Relaxed point defects in Cu2MgSnTe4 (I-42m)

Each is one defect in a periodic cell, named by the atoms that it adds and removes. Nearby atoms may have rearranged, and its site needn't be the most stable one. Unless it was free, the lattice is the bulk crystal's, which may come from another functional.

One interstitial Cl atom (ClCu12Mg6Sn6Te24, charge +1), relaxed in HSE06:
49
Lattice="3.0986 -9.2959 -6.1495 3.0986 9.2959 -6.1495 9.2959 -3.0986 6.1495" pbc="T T T"
Cu 6.149 -3.188 -9.223
Cu 5.799 3.413 -8.983
Cu 9.527 -0.263 -8.655
Te 4.715 -4.798 -7.776
Te 4.589 1.554 -7.761
Te 7.661 -1.663 -7.736
Sn 6.514 -6.306 -6.263
Mg 3.157 -3.15 -6.131
Sn 6.221 0.063 -6.115
Mg 9.325 -3.072 -6.026
Cl 3.393 -7.002 -4.857
Te 5.594 -8.587 -4.747
Te 4.66 -1.51 -4.472
Te 7.885 1.543 -4.491
Te 4.715 4.704 -4.461
Te 7.749 -4.693 -4.391
Te 13.993 -4.625 -4.402
Te 10.925 -1.515 -4.38
Cu 6.38 3.168 -3.231
Cu 9.35 -6.191 -3.071
Cu 6.167 -3.084 -3.131
Cu 3.091 0.023 -3.128
Cu 12.135 3.355 -3.07
Cu 12.426 -3.126 -3.029
Cu 9.363 0.016 -3.026
Cu 9.149 6.374 -3.028
Te 4.83 1.553 -1.95
Te 7.813 -1.613 -1.775
Te 1.445 -1.422 -1.776
Te 10.759 -10.754 -1.72
Te 10.879 -4.679 -1.664
Te 4.601 -4.59 -1.741
Te 10.823 1.643 -1.673
Te 7.716 4.72 -1.676
Te 7.851 -7.701 -1.608
Mg 6.395 0.11 -0.175
Mg 6.185 -6.127 -0.057
Sn 2.964 -3.042 -0.146
Mg 12.337 -12.242 0.037
Sn 9.332 -3.092 -0.01
Mg 12.361 0.068 0.039
Sn 9.32 3.204 0.014
Sn 9.353 -9.226 0.107
Te 4.588 -1.366 1.477
Te 7.551 -4.422 1.652
Te 10.813 -1.519 1.701
Te 7.799 1.608 1.685
Te 10.644 -7.439 1.775
Cu 9.28 0.017 3.083

One interstitial Cl atom (ClCu12Mg6Sn6Te24, atomic moments summing to 0.7 μB), relaxed in HSE06:
49
Lattice="3.0986 -9.2959 -6.1495 3.0986 9.2959 -6.1495 9.2959 -3.0986 6.1495" pbc="T T T"
Cu 6.123 -3.136 -9.254
Cu 5.829 3.38 -8.967
Cu 9.562 -0.315 -8.836
Te 4.619 -4.671 -7.826
Te 7.668 -1.613 -7.803
Te 4.556 1.555 -7.742
Sn 6.392 -6.166 -6.269
Mg 3.193 -9.139 -6.055
Mg 3.099 -3.06 -6.132
Mg 9.339 -3.014 -6.084
Sn 6.227 0.065 -6.131
Te 5.835 -8.529 -4.932
Cl 3.237 -7.082 -4.821
Te 4.658 -1.479 -4.464
Te 7.887 1.565 -4.519
Te 4.695 4.708 -4.462
Te 7.76 -4.587 -4.439
Te 13.971 -4.603 -4.449
Te 10.913 -1.485 -4.394
Cu 6.382 3.182 -3.253
Cu 9.274 -6.145 -3.079
Cu 12.407 -3.113 -3.054
Cu 6.181 -3.04 -3.098
Cu 3.105 0.065 -3.097
Cu 9.321 0.024 -3.019
Cu 12.198 3.301 -3.006
Cu 9.34 6.154 -2.955
Te 4.784 1.664 -1.932
Te 4.633 -4.624 -1.758
Te 1.522 -1.469 -1.751
Te 10.825 -10.829 -1.699
Te 7.867 -7.784 -1.659
Te 10.815 -4.617 -1.681
Te 7.718 -1.499 -1.701
Te 10.813 1.62 -1.65
Te 7.731 4.677 -1.651
Mg 6.235 -6.184 -0.12
Sn 3.056 -3.07 -0.094
Mg 6.118 0.114 -0.064
Sn 9.285 -3.026 -0.015
Sn 9.287 3.153 0.048
Sn 9.409 -9.249 0.092
Mg 12.344 0.054 0.073
Te 7.652 -4.552 1.62
Te 4.747 -1.672 1.647
Te 10.775 -1.505 1.739
Te 7.703 1.603 1.694
Te 10.674 -7.449 1.782
Cu 9.21 0.05 3.083

One interstitial Cl atom (ClCu12Mg6Sn6Te24, charge -1), loosely relaxed in HSE06:
49
Lattice="3.0986 -9.2959 -6.1495 3.0986 9.2959 -6.1495 9.2959 -3.0986 6.1495" pbc="T T T"
Cu 6.183 -3.073 -9.251
Cu 9.32 -0.021 -9.181
Cu 6.194 3.082 -9.199
Te 7.692 -1.513 -7.837
Te 4.591 1.607 -7.802
Te 4.665 -4.658 -7.709
Mg 3.119 -9.268 -6.159
Mg 9.265 -3.092 -6.194
Sn 6.139 0.026 -6.158
Sn 6.218 -6.201 -6.077
Mg 3.081 -3.09 -6.106
Sn 12.414 -0.031 -6.142
Mg 9.259 3.068 -6.13
Te 10.823 -1.563 -4.483
Te 7.69 1.527 -4.45
Te 4.67 -7.759 -4.399
Te 7.785 -4.64 -4.428
Te 13.915 -4.499 -4.442
Te 4.681 -1.567 -4.433
Te 4.834 4.669 -4.421
Cu 9.233 -0.052 -3.18
Cu 9.263 -6.222 -3.058
Cu 6.238 -3.113 -3.072
Cu 12.36 -3.035 -3.035
Cu 3.116 -0.101 -3.031
Cu 6.266 3.092 -3.008
Te 10.725 1.609 -1.939
Te 10.854 -10.824 -1.718
Te 7.752 -7.765 -1.651
Te 10.837 -4.676 -1.713
Te 4.671 -4.644 -1.714
Te 7.776 -1.574 -1.699
Te 4.586 1.588 -1.724
Te 7.761 4.672 -1.673
Te 1.576 -1.618 -1.645
Mg 6.199 0.053 -0.079
Sn 9.279 -3.168 -0.007
Sn 3.2 -3.095 0.044
Mg 12.28 0.124 -0.015
Sn 9.354 3.091 0.002
Cl 10.966 1.461 1.382
Te 10.843 -7.771 1.722
Te 7.702 -4.66 1.696
Te 10.854 -1.745 1.704
Te 4.72 -1.466 1.692
Te 7.656 1.572 1.661
Cu 9.31 -6.17 3.03
Cu 9.33 -0.007 3.019
Cu 6.184 -3.08 3.083
